Relaxed crystal structures

Rh3Pb7 (Im-3m), relaxed in r2SCAN:
{"group": "Im-3m", "cell": {"a": 9.834}, "sites": [["Rh", "12e", 0.3443, 0, 0], ["Pb", "12d", 0.25, 0, 0.5], ["Pb", "16f", 0.1624, 0.1624, 0.1624]]}

Rh3Sn7 (Im-3m), relaxed in r2SCAN:
{"group": "Im-3m", "cell": {"a": 9.425}, "sites": [["Rh", "12e", 0.3434, 0, 0], ["Sn", "12d", 0.25, 0, 0.5], ["Sn", "16f", 0.164, 0.164, 0.164]]}

Rh3Ge7 (Im-3m), relaxed in r2SCAN:
{"group": "Im-3m", "cell": {"a": 8.681}, "sites": [["Rh", "12e", 0.3413, 0, 0], ["Ge", "12d", 0.25, 0, 0.5], ["Ge", "16f", 0.1668, 0.1668, 0.1668]]}

Rh3Si7 (Im-3m), relaxed in r2SCAN:
{"group": "Im-3m", "cell": {"a": 8.341}, "sites": [["Rh", "12e", 0.3397, 0, 0], ["Si", "12d", 0.25, 0, 0.5], ["Si", "16f", 0.1683, 0.1683, 0.1683]]}
